Relaxed point defects in AgAlO2 (Pna21)

Each is one defect in a periodic cell, named by the atoms that it adds and removes. Nearby atoms may have rearranged, and its site needn't be the most stable one. Unless it was free, the lattice is the bulk crystal's, which may come from another functional.

O in place of one Al atom (Ag16Al15O33, charge -3), loosely relaxed in r2SCAN:
64
Lattice="-5.3963 -6.9701 5.4162 5.3963 -6.9701 5.4162 -5.3963 6.9701 5.4162" pbc="T T T"
O -2.007 -1.326 2.244
O 0.625 -2.291 2.551
Al -0.406 -0.862 2.822
O -2.886 -3.065 4.219
O -0.26 -0.586 4.557
O -0.574 -4.629 4.887
O -3.047 -5.85 5.031
O 2.079 -5.651 5.065
O -3.402 1.227 5.128
Ag -2.587 -0.97 5.217
Al 0.382 -6.052 5.261
Al -2.279 -4.333 5.269
Al -5.12 0.957 5.31
Ag 0.273 -2.591 5.39
Al 3.032 -4.238 5.556
Al -2.38 2.591 5.553
Ag -5.134 4.345 5.686
O 0.063 -6.472 6.925
O -2.433 -3.819 6.946
O -5.514 0.558 6.953
O -4.985 -6.713 7.101
O -2.689 2.972 7.228
O 2.724 -4.104 7.264
O 0.674 -9.152 7.542
O -4.57 -2.018 7.548
O 0.714 -2.45 7.649
O -1.904 -1.134 7.56
O -2.064 -8.226 7.766
Ag -2.911 -5.957 7.828
O -7.381 -1.379 7.776
Al 2.291 -9.64 7.939
Al -0.375 -7.827 7.931
Ag -5.519 -3.927 7.927
Ag -5.757 2.58 7.95
O -6.024 -5.973 7.972
Ag -0.289 -4.492 8.004
Al -2.94 -2.489 7.959
Al -0.192 -0.997 7.956
Al -5.744 -0.801 8.009
Ag 2.303 -6.185 8.121
Al -3.06 -9.59 8.227
Ag -2.319 1.033 8.323
O -0.119 -7.273 9.586
O -2.862 -2.909 9.661
O 0.02 -0.97 9.667
O -5.426 -0.445 9.682
O -2.893 -9.88 9.944
O -8.266 -3.055 9.921
Ag -0.07 -12.93 10.172
O -3.422 -5.716 10.22
O -0.727 -4.639 10.3
Ag 0.142 -9.232 10.464
Al -2.431 -4.313 10.62
Ag -5.238 -2.583 10.625
O -6.098 -4.726 10.696
Ag -8.024 -0.974 10.733
Ag -2.202 -0.821 10.747
Al -5.056 -6.116 10.794
O -0.633 -11.123 10.887
Ag -2.477 -7.774 10.932
O -2.615 -3.991 12.323
O -4.921 -6.654 12.45
Al -3.043 -9.682 13.622
Ag -3.095 -5.956 13.629

O in place of one Al atom (Ag16Al15O33, charge +2, atomic moments summing to 2.8 μB), loosely relaxed in r2SCAN:
64
Lattice="-5.3963 -6.9701 5.4162 5.3963 -6.9701 5.4162 -5.3963 6.9701 5.4162" pbc="T T T"
O 0.649 -2.291 2.238
O -2.112 -1.254 2.295
Al -0.426 -0.97 2.591
O -0.147 -0.386 4.221
O -2.845 -3.015 4.414
O -2.897 -5.87 4.896
O 2.089 -5.732 5.135
O -3.297 1.22 5.098
O -0.503 -4.534 5.177
O -5.343 -6.438 5.386
Al -2.247 -4.32 5.42
Al 2.957 -4.23 5.439
Ag 0.258 -2.38 5.417
Ag -2.389 -0.952 5.386
Al -4.995 0.853 5.445
Ag -4.995 4.223 5.375
Al 0.373 -6.044 5.48
Al -2.278 2.618 5.451
Ag -5.05 -2.48 5.551
O -5.344 -6.569 6.813
O -2.588 -4.001 7.12
O 0.156 -6.491 7.168
O 2.875 -3.926 7.168
O -5.157 0.489 7.161
O -2.456 3.021 7.162
O 0.599 -9.309 7.795
O -2.067 -8.151 7.83
O -4.73 -2.269 7.832
O -7.404 -1.165 7.807
O -2.03 -1.226 7.801
Ag -2.925 -6.054 7.932
O 0.694 -2.213 7.933
Ag -5.712 -4.467 8.03
Al -3.074 -9.574 8.122
Al 2.296 -9.632 8.118
Ag 2.409 -6.04 8.14
Ag -0.234 -4.404 8.144
Al -0.364 -0.846 8.128
Al -0.34 -7.862 8.159
Al -3.036 -2.642 8.152
Al -5.709 -0.835 8.176
Ag -3.019 0.953 8.18
Ag -5.709 2.528 8.191
O -2.825 -3.034 9.847
O -3.093 -9.909 9.854
O -0.108 -7.474 9.867
O -8.164 -2.959 9.899
O -5.526 -0.414 9.873
O -0.374 -0.662 10.092
O -0.754 -11.151 10.308
O -3.318 -5.805 10.441
O -5.994 -4.669 10.438
O -0.645 -4.749 10.5
Al -5.021 -6.097 10.762
Al -2.337 -4.395 10.838
Ag -2.689 -0.964 10.765
Ag -7.848 -0.905 10.8
Ag -2.346 -7.881 10.854
Ag -5.128 -2.519 10.876
O -5.231 -6.501 12.504
O -2.561 -4.028 12.554
Al -2.991 -9.544 13.601
Ag -3.029 -5.999 13.578
Ag -5.791 -4.623 13.695

O in place of one Al atom (Ag16Al15O33, charge -2, atomic moments summing to 0.9 μB), loosely relaxed in r2SCAN:
64
Lattice="-5.3963 -6.9701 5.4162 5.3963 -6.9701 5.4162 -5.3963 6.9701 5.4162" pbc="T T T"
O -2.006 -1.326 2.219
O 0.638 -2.287 2.533
Al -0.406 -0.867 2.798
O -2.874 -3.036 4.236
O -0.242 -0.553 4.524
O -3.149 -5.824 4.923
O -0.61 -4.665 4.929
O 2.104 -5.659 5.051
O -3.392 1.237 5.123
Ag -2.566 -0.945 5.212
Al 0.396 -6.059 5.289
Al -2.321 -4.339 5.265
Al -5.107 0.955 5.329
Ag 0.244 -2.587 5.358
Al 3.029 -4.223 5.549
Al -2.372 2.61 5.538
Ag -5.106 4.332 5.661
O -4.988 -6.712 7.045
O 0.105 -6.472 6.959
O -2.49 -3.869 6.955
O -5.459 0.559 6.988
O -2.649 2.976 7.228
O 2.756 -4.081 7.259
O 0.666 -9.163 7.575
O 0.708 -2.446 7.63
O -4.597 -2.048 7.578
O -1.927 -1.158 7.587
O -2.064 -8.201 7.762
O -7.39 -1.349 7.791
Al 2.293 -9.634 7.949
O -6.052 -5.993 7.853
Ag -2.911 -5.985 7.873
Al -0.207 -1.003 7.939
Al -0.365 -7.825 7.964
Ag -0.312 -4.481 8.016
Ag -5.547 -3.951 8.001
Al -2.963 -2.524 7.97
Al -5.74 -0.801 8.033
Ag -5.736 2.583 7.976
Ag 2.304 -6.174 8.12
Al -3.046 -9.585 8.222
Ag -2.48 0.977 8.248
O -0.138 -7.287 9.627
O -2.857 -2.915 9.676
O 0.041 -0.948 9.661
O -5.435 -0.45 9.713
O -2.892 -9.865 9.945
O -8.28 -3.027 9.922
Ag -0.033 -12.961 10.219
O -3.42 -5.715 10.249
O -0.717 -4.641 10.319
Ag 0.2 -9.241 10.529
O -6.095 -4.708 10.637
Al -2.42 -4.315 10.639
Ag -5.222 -2.575 10.675
Ag -2.21 -0.842 10.725
O -0.631 -11.156 10.8
Al -5.062 -6.101 10.81
Ag -7.945 -0.929 10.76
Ag -2.454 -7.764 10.926
O -2.602 -3.987 12.342
O -4.998 -6.607 12.482
Ag -2.99 -5.992 13.494
Al -3.048 -9.666 13.62

Ag in place of one O atom (Ag17Al16O31, charge +1), loosely relaxed in r2SCAN:
64
Lattice="-5.3963 -6.9701 5.4162 5.3963 -6.9701 5.4162 -5.3963 6.9701 5.4162" pbc="T T T"
O 0.633 -2.319 2.34
O -2.066 -1.331 2.436
Al -0.396 -1.026 2.86
O -2.922 -3.066 4.459
O -0.169 -0.623 4.534
O -3.26 -5.796 5.018
O 2.045 -5.777 5.008
O -0.636 -4.686 5.048
O -3.412 1.197 5.052
Al -4.955 -6.059 5.165
Al 3.04 -4.362 5.322
Al 0.351 -6.096 5.379
Ag -5.133 -2.51 5.404
Ag -2.489 -0.946 5.391
Al -5.108 0.897 5.413
Al -2.381 2.56 5.447
Ag -5.047 4.391 5.405
Al -2.313 -4.369 5.454
Ag 0.344 -2.646 5.483
O 0.112 -6.54 7.071
O 2.959 -4.074 7.069
O -5.216 0.523 7.118
O -2.578 2.982 7.131
O -2.485 -4.044 7.169
Ag -6.183 -5.666 7.354
O -4.589 -2.187 7.709
O -7.331 -1.319 7.713
O -1.896 -1.245 7.691
O -2.135 -8.145 7.752
O 0.773 -2.361 7.792
O 0.582 -9.245 7.888
Ag -3.607 -6.202 7.852
Al -3.063 -9.595 8.112
Al -0.457 -7.823 8.141
Ag -0.28 -4.43 8.123
Al -2.907 -2.616 8.093
Al -0.213 -0.938 8.069
Al -5.683 -0.844 8.084
Ag -2.921 0.838 8.079
Ag -5.753 2.541 8.109
Al 2.273 -9.682 8.175
Ag 2.118 -6.22 8.206
Ag -5.406 -3.709 8.996
O -2.856 -9.954 9.813
O -0.254 -7.401 9.827
O -8.155 -3.077 9.799
O -2.812 -2.916 9.829
O -5.574 -0.458 9.787
O -0.086 -0.518 9.775
O -0.645 -11.671 10.347
O -3.384 -5.729 10.303
O -0.688 -4.657 10.49
O -6.103 -4.86 10.605
Ag -2.443 -7.858 10.841
Al -4.992 -6.194 10.843
Al -2.393 -4.342 10.78
Ag -7.792 -1.016 10.793
Ag -2.16 -0.822 10.955
Ag -4.722 -2.141 11.076
O -2.671 -4.005 12.494
O -5.018 -6.56 12.552
Ag -5.739 -4.498 13.399
Al -2.93 -9.69 13.507
Ag -2.819 -6.113 13.47

Ag in place of one O atom (Ag17Al16O31, charge +3), loosely relaxed in r2SCAN:
64
Lattice="-5.3963 -6.9701 5.4162 5.3963 -6.9701 5.4162 -5.3963 6.9701 5.4162" pbc="T T T"
Ag -0.385 0.155 1.444
O -2.03 -1.243 2.26
O 0.556 -2.396 2.656
Al -0.855 -1.772 3.508
O -2.198 -2.882 4.149
O -3.169 -5.536 4.67
O -0.365 -0.629 4.684
O -3.504 1.358 4.964
O -0.421 -4.708 5.102
O 2.208 -5.816 5.238
Al -2.098 -4.274 5.282
Ag -5.09 -2.368 5.415
Al -5.158 0.951 5.415
Al 0.477 -6.164 5.497
Al -2.457 2.682 5.457
Al 3.161 -4.369 5.595
Ag -5.143 4.522 5.581
Ag 0.688 -2.708 5.657
Ag -2.634 -0.575 5.675
O -2.547 -3.996 6.955
O -5.161 0.434 7.106
O 0.187 -6.55 7.181
O -2.595 2.987 7.186
O 2.906 -3.928 7.28
O -4.724 -2.308 7.677
O -1.992 -1.266 7.715
O -2.147 -8.175 7.795
Ag -3.136 -6.011 7.928
O 0.696 -2.273 7.87
O -7.382 -1.191 7.874
Al 2.278 -9.601 8.009
Al -3.028 -2.662 7.996
O 0.568 -9.281 8.094
Ag 2.497 -6.069 8.141
Al -0.322 -0.878 8.072
Ag -5.516 2.352 8.127
Al -3.075 -9.62 8.238
Al -0.45 -7.821 8.192
Ag -0.294 -4.456 8.165
Ag -5.692 -4.373 8.228
Al -5.665 -0.887 8.156
Ag -2.922 0.934 8.24
O -2.921 -3.016 9.705
O -0.085 -0.339 9.748
Al 0.537 -12.683 9.937
O -2.658 -10.051 9.896
O -0.336 -7.364 9.875
O -5.408 -0.518 9.86
O -8.29 -2.842 9.998
O -3.497 -5.776 10.251
O -6.162 -4.731 10.503
O -0.76 -4.608 10.534
Ag -2.527 -1.015 10.556
Al -2.49 -4.372 10.71
Ag -5.236 -2.598 10.719
Al -5.13 -6.142 10.824
O -0.485 -11.691 10.906
Ag -2.45 -7.858 10.889
Ag -7.956 -0.7 10.961
O -2.862 -3.993 12.386
O -5.214 -6.403 12.59
Ag -2.65 -6.057 13.144
Ag -5.676 -4.346 13.241
Al -3.015 -9.536 13.688

Ag in place of one O atom (Ag17Al16O31, charge +2, atomic moments summing to 0.7 μB), loosely relaxed in r2SCAN:
64
Lattice="-5.3963 -6.9701 5.4162 5.3963 -6.9701 5.4162 -5.3963 6.9701 5.4162" pbc="T T T"
Ag 0.044 -0.141 1.669
O -2.092 -1.265 2.315
O 0.474 -2.376 2.662
Al -0.923 -1.793 3.57
O -2.26 -2.886 4.175
O -3.21 -5.52 4.75
O -0.402 -0.621 4.701
Al -4.891 -5.79 4.949
O -3.503 1.361 4.905
O -0.446 -4.73 5.046
O 2.2 -5.779 5.194
Al -2.105 -4.272 5.306
Ag -5.047 -2.315 5.398
Al -5.147 0.94 5.37
Al -2.455 2.673 5.439
Ag -5.155 4.428 5.428
Al 0.489 -6.17 5.453
Al 3.113 -4.305 5.513
Ag 0.568 -2.715 5.725
Ag -2.643 -0.548 5.728
O -2.433 -3.925 6.991
O 0.182 -6.552 7.136
O -5.155 0.419 7.057
O 2.932 -3.927 7.235
O -2.704 3.011 7.154
O -4.692 -2.323 7.676
O -2.158 -8.193 7.788
O -7.352 -1.207 7.837
O -1.974 -1.223 7.769
O 0.715 -2.244 7.919
Al 2.216 -9.627 8.014
O 0.526 -9.293 8.011
Ag 2.678 -6.063 8.03
Ag -3.052 -5.955 7.983
Ag -5.586 -4.515 8.042
Al -2.997 -2.631 8.046
Al -0.452 -7.832 8.143
Ag -0.237 -4.48 8.126
Al -5.642 -0.897 8.123
Al -0.295 -0.823 8.093
Ag -5.604 2.339 8.074
Al -3.151 -9.598 8.22
Ag -2.945 0.961 8.263
O -0.344 -7.356 9.823
O -2.918 -2.986 9.755
O -5.362 -0.526 9.817
O -0.121 -0.314 9.774
O -2.838 -9.971 9.904
O -8.263 -2.846 9.967
O -3.494 -5.761 10.279
O -0.565 -11.444 10.545
O -6.171 -4.721 10.48
O -0.769 -4.629 10.505
Al -2.492 -4.361 10.735
Ag -5.247 -2.606 10.709
Ag -2.3 -1 10.74
Al -5.142 -6.12 10.818
Ag -2.47 -7.844 10.884
Ag -8.021 -0.742 10.974
O -2.79 -4.003 12.424
O -5.166 -6.421 12.556
Ag -2.754 -6.088 13.242
Ag -5.824 -4.402 13.366
Al -2.979 -9.54 13.659

Ag in place of one Al atom (Ag17Al15O32, charge -2), loosely relaxed in r2SCAN:
64
Lattice="-5.3963 -6.9701 5.4162 5.3963 -6.9701 5.4162 -5.3963 6.9701 5.4162" pbc="T T T"
O 0.589 -2.203 2.432
O -2.11 -1.253 2.476
Al -0.436 -0.82 2.825
O -2.868 -3.158 4.381
O -0.305 -0.45 4.538
O -2.52 -5.988 5.121
O 2.084 -5.725 5.064
O -0.388 -4.498 5.064
O -3.352 1.198 5.081
Ag -4.7 -6.01 5.176
Ag -2.523 -1.019 5.343
Al 0.384 -6.054 5.383
Al -2.114 -4.345 5.423
Al 2.996 -4.265 5.411
Ag -5.09 -2.419 5.38
Al -5.05 0.887 5.391
Ag 0.335 -2.378 5.511
Al -2.364 2.592 5.489
Ag -5.175 4.466 5.541
O 0.154 -6.514 7.064
O 2.799 -3.978 7.13
O -2.421 -3.928 7.098
O -5.261 0.474 7.08
O -2.689 3.014 7.16
O -5.382 -6.368 7.407
O -2.086 -1.216 7.625
O 0.633 -9.274 7.754
O -2.052 -8.206 7.809
O -4.717 -2.256 7.764
O 0.659 -2.322 7.819
O -7.414 -1.257 7.79
Ag -5.529 -4.32 7.86
Ag -3.105 -6.072 7.983
Al 2.305 -9.66 8.122
Al -0.356 -7.855 8.074
Ag 2.419 -6.03 8.091
Ag -0.269 -4.481 8.143
Al -3.023 -2.624 8.097
Al -0.407 -0.952 8.119
Al -5.735 -0.858 8.113
Ag -5.699 2.544 8.1
Al -3.118 -9.553 8.162
Ag -2.944 0.899 8.185
O -0.153 -7.387 9.757
O -8.248 -3.088 9.832
O -2.892 -3.036 9.789
O -0.499 -0.763 9.816
O -5.426 -0.439 9.774
O -3.019 -9.898 9.867
O -0.74 -11.282 10.394
O -3.38 -5.78 10.477
O -0.676 -4.698 10.469
O -6.047 -4.659 10.706
Al -2.377 -4.368 10.793
Ag -5.145 -2.513 10.763
Ag -7.943 -1.152 10.778
Ag -2.388 -7.872 10.854
Al -5.063 -6.093 10.892
Ag -2.435 -0.904 10.96
O -2.536 -3.983 12.497
O -5.169 -6.588 12.576
Al -3.046 -9.615 13.563
Ag -5.748 -4.572 13.631
Ag -3.061 -6.024 13.658

Ag in place of one Al atom (Ag17Al15O32, charge -1, atomic moments summing to 0.9 μB), loosely relaxed in r2SCAN:
64
Lattice="-5.3963 -6.9701 5.4162 5.3963 -6.9701 5.4162 -5.3963 6.9701 5.4162" pbc="T T T"
O 0.593 -2.205 2.331
O -2.079 -1.214 2.416
Al -0.39 -0.794 2.735
O -2.825 -3.138 4.391
O 2.228 -2.936 4.457
O -0.248 -0.46 4.461
O -2.793 -5.996 5.129
O 2.048 -5.799 5.09
O -0.467 -4.636 5.101
O -3.359 1.156 5.108
Ag -4.822 -5.574 5.175
Al 0.368 -6.149 5.44
Al -2.166 -4.386 5.444
Al 2.844 -4.275 5.402
Ag -5.049 -2.584 5.446
Ag -2.461 -1.012 5.386
Al -5.061 0.855 5.437
Ag -5.139 4.494 5.426
Ag 0.166 -2.44 5.465
Al -2.384 2.575 5.467
O 0.148 -6.55 7.134
O 2.798 -3.984 7.121
O -2.459 -3.933 7.112
O -5.269 0.486 7.139
O -2.655 3.005 7.152
O -5.277 -6.336 7.33
O -2.037 -1.198 7.722
O 0.666 -9.283 7.799
O 0.643 -2.322 7.785
O -4.702 -2.244 7.766
O -7.426 -1.262 7.792
O -2.034 -8.245 7.86
Ag -3.045 -6.084 8.046
Ag -5.634 -4.32 8.022
Al 2.357 -9.629 8.123
Ag 2.414 -6.026 8.136
Al -3.01 -2.609 8.122
Al -5.747 -0.869 8.137
Al -0.337 -0.896 8.11
Ag -5.683 2.573 8.131
Al -3.141 -9.573 8.153
Al -0.343 -7.888 8.156
Ag -0.278 -4.486 8.153
Ag -2.971 0.909 8.173
O -8.281 -3.103 9.818
O -2.859 -3.002 9.822
O -5.509 -0.505 9.829
O -0.195 -0.547 9.798
O -0.157 -7.472 9.857
O -0.946 -11.275 10.187
O -3.357 -5.753 10.46
O -0.648 -4.704 10.48
O -6.07 -4.689 10.608
Al -5.042 -6.098 10.828
Al -2.345 -4.356 10.809
Ag -5.121 -2.57 10.797
Ag -2.405 -7.894 10.857
Ag -7.814 -1.174 10.88
Ag -2.22 -0.886 10.869
O -5.144 -6.553 12.52
O -2.509 -3.974 12.514
Ag -5.714 -4.502 13.425
Al -3.065 -9.615 13.553
Ag -3.026 -6.021 13.616

Al in place of one O atom (Ag16Al17O31, charge +1), loosely relaxed in r2SCAN:
64
Lattice="-5.3963 -6.9701 5.4162 5.3963 -6.9701 5.4162 -5.3963 6.9701 5.4162" pbc="T T T"
O -1.823 -0.941 2.051
O 0.703 -2.259 2.409
Al -0.148 -0.799 2.832
O -2.563 -2.8 4.215
O -0.224 -0.535 4.542
O -3.406 -5.481 4.706
O -0.587 -4.727 4.966
Al -2.261 -4.233 5.197
Al -4.832 -6.18 5.366
Al 3.022 -4.193 5.428
Ag -4.962 -2.565 5.356
O -3.383 1.225 5.375
Al 0.323 -6.122 5.498
O 2.094 -5.776 5.454
Ag 0.341 -2.599 5.486
Ag -2.44 -0.892 5.495
Al -5.098 0.828 5.549
Al -2.315 2.623 5.539
Ag -5.103 4.283 5.466
Al 3.376 -6.237 6.736
O -2.541 -3.979 6.902
O 0.058 -6.394 7.201
O 2.943 -3.906 7.155
O -5.256 0.438 7.235
O -2.399 3.01 7.242
Ag -3.512 -6.238 7.662
O -4.785 -2.364 7.692
O 0.768 -9.081 7.79
O -2.03 -8.124 7.771
O 0.71 -2.253 7.775
O -2.019 -1.271 7.852
Al 2.486 -9.395 7.96
Al -3.08 -2.705 7.957
O -7.415 -1.207 7.962
Al -2.984 -9.545 8.113
Ag -0.486 -4.264 8.098
Ag -5.674 2.567 8.056
Al -0.363 -7.777 8.184
Ag -5.69 -4.718 8.172
Al -5.7 -0.942 8.205
Al -0.311 -0.879 8.159
Ag -3.007 0.934 8.206
Ag 1.887 -5.71 8.577
O -2.958 -3.255 9.608
O -2.747 -9.892 9.81
O -0.153 -7.465 9.9
O -8.28 -3.055 9.914
O -0.038 -0.577 9.889
O -5.385 -0.539 9.896
Ag -2.37 -1.255 10.427
O -3.379 -5.856 10.499
O -0.674 -4.774 10.46
O -6.049 -4.726 10.524
Al -2.376 -4.442 10.738
Ag -7.709 -0.884 10.828
Al -5.058 -6.133 10.913
Ag -5.059 -2.632 10.879
O -0.905 -12.191 10.963
Ag -2.362 -7.879 10.988
O -2.477 -3.765 12.359
O -5.265 -6.441 12.636
Ag -2.85 -5.976 13.332
Ag -5.497 -4.284 13.523
Al -3.025 -9.58 13.638

Al in place of one O atom (Ag16Al17O31, charge +3), loosely relaxed in r2SCAN:
64
Lattice="-5.3963 -6.9701 5.4162 5.3963 -6.9701 5.4162 -5.3963 6.9701 5.4162" pbc="T T T"
O -1.974 -1.374 2.233
O 0.726 -2.476 2.377
Al -0.289 -1.088 2.688
O -0.326 -0.639 4.392
O -2.904 -2.987 4.455
O -3.38 1.452 4.935
O -3.259 -5.801 4.957
O 2.046 -5.657 4.972
O -0.644 -4.545 5.111
Al 3.124 -4.311 5.337
Ag -5.147 -2.519 5.31
Al -4.903 -6.185 5.4
Al 0.362 -5.939 5.4
Al -2.365 -4.351 5.425
Al -5.034 1.001 5.394
Al -2.161 2.596 5.412
Ag 0.571 -2.557 5.492
Ag -2.46 -0.939 5.522
Ag -5.134 4.379 5.478
O -4.985 -6.748 7.103
O 0.158 -6.461 7.097
O -2.69 -4.125 7.142
O 2.936 -3.958 7.062
O -5.02 0.501 7.083
O -7.351 -1.124 7.572
O -2.074 -8.11 7.733
Ag -6.19 -5.111 7.742
O 0.628 -9.173 7.908
O 0.858 -2.365 8.032
O -2.021 -1.446 7.995
Ag -2.821 0.872 8.028
Al -2.943 -9.599 8.118
Ag -0.324 -4.375 8.079
Al -3.114 -2.781 8.139
O -4.891 -2.387 8.059
Al -5.71 -0.754 8.069
Ag -5.828 2.485 8.141
Al 2.323 -9.639 8.155
Al -0.427 -7.746 8.196
Ag 2.238 -6.373 8.212
Al -0.305 -1.046 8.216
Ag -3.181 -6.05 8.556
Al -5.395 -3.411 9.489
O -7.255 -3.03 9.611
O -2.673 -9.866 9.831
O -3.515 -3.46 9.79
O -5.552 -0.324 9.774
O -0.223 -7.351 9.893
O -0.105 -0.567 9.889
O -0.57 -11.758 10.54
O -5.816 -4.842 10.483
O -0.768 -4.618 10.496
Ag -2.564 -7.287 10.833
Al -2.489 -4.522 10.845
Al -5.013 -6.412 10.85
Ag -7.735 -0.91 10.898
Ag -2.221 -0.619 10.893
Ag -4.746 -1.744 11.217
O -5.358 -6.681 12.538
O -2.743 -4.023 12.492
O -7.73 -3.922 12.487
Al -2.797 -9.551 13.489
Ag -3.082 -6.084 13.503
Ag -5.639 -4.53 13.598

Al in place of one O atom (Ag16Al17O31, charge +5), loosely relaxed in r2SCAN:
64
Lattice="-5.3963 -6.9701 5.4162 5.3963 -6.9701 5.4162 -5.3963 6.9701 5.4162" pbc="T T T"
O 0.671 -2.232 2.276
O -2.016 -1.1 2.59
Al -0.286 -0.814 2.729
O -2.944 -2.912 4.49
O -0.713 -4.679 4.963
O 1.972 -5.806 5.08
O -3.448 -5.682 5.113
O -3.458 1.355 5.078
Al 0.264 -6.098 5.364
Al -5.158 -6.045 5.398
Al 2.948 -4.416 5.443
Al -2.379 -4.298 5.39
Ag 0.048 -2.54 5.399
Ag -2.461 -0.85 5.436
Ag -5.123 -2.64 5.476
Al -5.038 0.793 5.468
Al -2.386 2.701 5.504
Ag -5.077 4.582 5.478
O 0.042 -6.458 7.084
O -5.303 -6.434 7.11
O -2.465 -3.932 7.124
O 2.786 -3.847 7.127
O -5.24 0.46 7.144
O 0.737 -9.308 7.654
Ag -3.158 -5.909 7.728
O -2.065 -1.146 7.672
O -4.754 -2.273 7.786
O -7.511 -1.154 7.847
Ag -0.131 -4.387 7.879
Al -0.189 -7.911 7.973
O 0.59 -2.305 7.95
Ag -5.525 2.542 8.05
Ag 2.462 -5.95 8.093
Ag -5.715 -4.356 8.131
Al -3.039 -2.567 8.077
Al -3.067 -9.533 8.171
Al 2.399 -9.526 8.198
O -2.047 -7.998 8.209
Al -5.757 -0.874 8.158
Al -0.398 -0.867 8.174
Ag -2.967 1.008 8.166
O -0.13 -7.468 9.734
Al -1.861 -6.979 9.691
O -5.037 -7.393 9.764
O -2.798 -2.955 9.787
O -3.019 -10.006 9.86
O -5.647 -0.52 9.86
O -0.293 -0.447 9.865
O -8.286 -2.885 9.99
O -1.334 -5.429 10.412
O -0.763 -11.626 10.47
O -6.131 -4.736 10.486
Ag -7.883 -0.756 10.667
Ag -5.064 -2.568 10.754
Al -5.471 -6.243 10.941
Al -2.037 -3.927 10.939
Ag -2.405 -0.878 10.991
Ag -2.572 -8.635 11.309
O -5.127 -6.547 12.577
O -2.368 -3.866 12.605
O -7.817 -3.838 12.612
Ag -3.037 -5.895 13.571
Ag -5.685 -4.424 13.606
Al -3.112 -9.585 13.712

Al in place of one O atom (Ag16Al17O31, charge +2, atomic moments summing to 0.6 μB), loosely relaxed in r2SCAN:
64
Lattice="-5.3963 -6.9701 5.4162 5.3963 -6.9701 5.4162 -5.3963 6.9701 5.4162" pbc="T T T"
O -1.872 -0.87 2.109
O 0.684 -2.268 2.418
Al -0.173 -0.815 2.847
O -2.582 -2.818 4.241
O -0.216 -0.541 4.552
O -3.356 -5.539 4.737
O -0.559 -4.721 4.995
Al -2.245 -4.249 5.217
Al -4.832 -6.172 5.341
O -3.39 1.206 5.298
Al 3.021 -4.207 5.416
Ag -4.902 -2.512 5.375
Al 0.351 -6.131 5.5
O 2.136 -5.814 5.486
Ag 0.345 -2.602 5.476
Ag -2.414 -0.889 5.508
Al -5.109 0.818 5.533
Al -2.331 2.609 5.517
Ag -5.088 4.279 5.474
Al 3.413 -6.159 6.805
O -2.562 -3.977 6.919
O 0.07 -6.417 7.204
O 2.932 -4.005 7.179
O -5.242 0.44 7.227
O -2.436 2.978 7.227
O -2.047 -8.142 7.73
Ag -3.497 -6.25 7.681
O -4.788 -2.361 7.698
O 0.753 -9.094 7.802
O 0.723 -2.264 7.754
O -2.01 -1.273 7.858
O -7.411 -1.237 7.913
Al 2.475 -9.383 7.988
Al -3.086 -2.692 7.982
Al -2.996 -9.566 8.107
Ag -0.555 -4.216 8.117
Al -0.296 -0.885 8.145
Ag -2.982 0.9 8.144
Ag -5.659 2.549 8.066
Al -0.389 -7.796 8.181
Ag -5.602 -4.666 8.182
Al -5.708 -0.937 8.2
Ag 1.734 -5.654 8.542
O -2.967 -3.209 9.645
O -2.719 -9.898 9.806
O -0.198 -7.477 9.899
O -8.289 -3.058 9.902
O -0.039 -0.571 9.876
O -5.406 -0.532 9.894
O -3.384 -5.829 10.515
O -0.678 -4.77 10.456
O -6.064 -4.727 10.5
Ag -2.289 -1.259 10.476
Al -2.375 -4.416 10.755
Ag -7.73 -0.887 10.801
Al -5.065 -6.124 10.907
Ag -5.075 -2.624 10.853
O -0.885 -12.172 10.989
Ag -2.404 -7.86 10.974
O -2.453 -3.741 12.382
O -5.275 -6.43 12.633
Ag -2.842 -5.973 13.332
Ag -5.451 -4.276 13.409
Al -3.017 -9.606 13.623

Al in place of one O atom (Ag16Al17O31, charge +4, atomic moments summing to 0.7 μB), loosely relaxed in r2SCAN:
64
Lattice="-5.3963 -6.9701 5.4162 5.3963 -6.9701 5.4162 -5.3963 6.9701 5.4162" pbc="T T T"
O -1.955 -1.383 2.244
O 0.744 -2.459 2.332
Al -0.267 -1.077 2.674
O -0.246 -0.676 4.394
O -2.914 -2.977 4.459
O -3.28 -5.818 4.872
O 2.042 -5.601 4.956
O -3.372 1.424 4.973
O -0.66 -4.568 5.068
Al 3.118 -4.256 5.328
Ag -5.131 -2.502 5.314
Al -4.918 -6.168 5.387
Al 0.371 -5.933 5.396
Al -2.38 -4.376 5.381
Al -5.039 0.992 5.41
Al -2.162 2.588 5.432
Ag -2.469 -0.952 5.532
Ag -5.04 4.383 5.461
Ag 0.528 -2.604 5.55
O -4.988 -6.698 7.119
O 0.165 -6.444 7.099
O -2.693 -4.15 7.097
O 2.924 -3.896 7.051
O -5.028 0.482 7.091
O -2.082 -8.071 7.74
Ag -6.264 -5.116 7.676
O -7.375 -1.093 7.652
O 0.625 -9.157 7.898
Ag -0.24 -4.365 8.02
O -2.038 -1.474 7.985
Al -2.937 -9.578 8.113
Al -3.122 -2.816 8.103
O -4.901 -2.411 8.063
O 0.847 -2.359 8.119
Al -5.701 -0.772 8.089
Ag -2.841 0.866 8.052
Ag -5.716 2.488 8.147
Al 2.318 -9.621 8.167
Al -0.422 -7.729 8.193
Ag 2.226 -6.42 8.277
Al -0.341 -1.054 8.268
Ag -3.059 -6.046 8.424
Al -5.398 -3.462 9.474
O -7.245 -3.053 9.629
O -3.52 -3.583 9.73
O -2.686 -9.798 9.838
O -5.51 -0.342 9.788
O -0.256 -7.343 9.896
O -0.18 -0.559 9.935
O -0.575 -11.723 10.533
O -5.82 -4.874 10.494
O -0.759 -4.622 10.493
Ag -2.556 -7.396 10.793
Al -5.091 -6.441 10.907
Al -2.441 -4.44 10.87
Ag -7.746 -0.895 10.877
Ag -2.276 -0.54 10.969
Ag -4.796 -1.756 11.22
O -2.783 -4.013 12.504
O -7.707 -3.9 12.5
O -5.361 -6.695 12.588
Ag -3.016 -6.07 13.36
Al -2.807 -9.54 13.538
Ag -5.671 -4.522 13.629
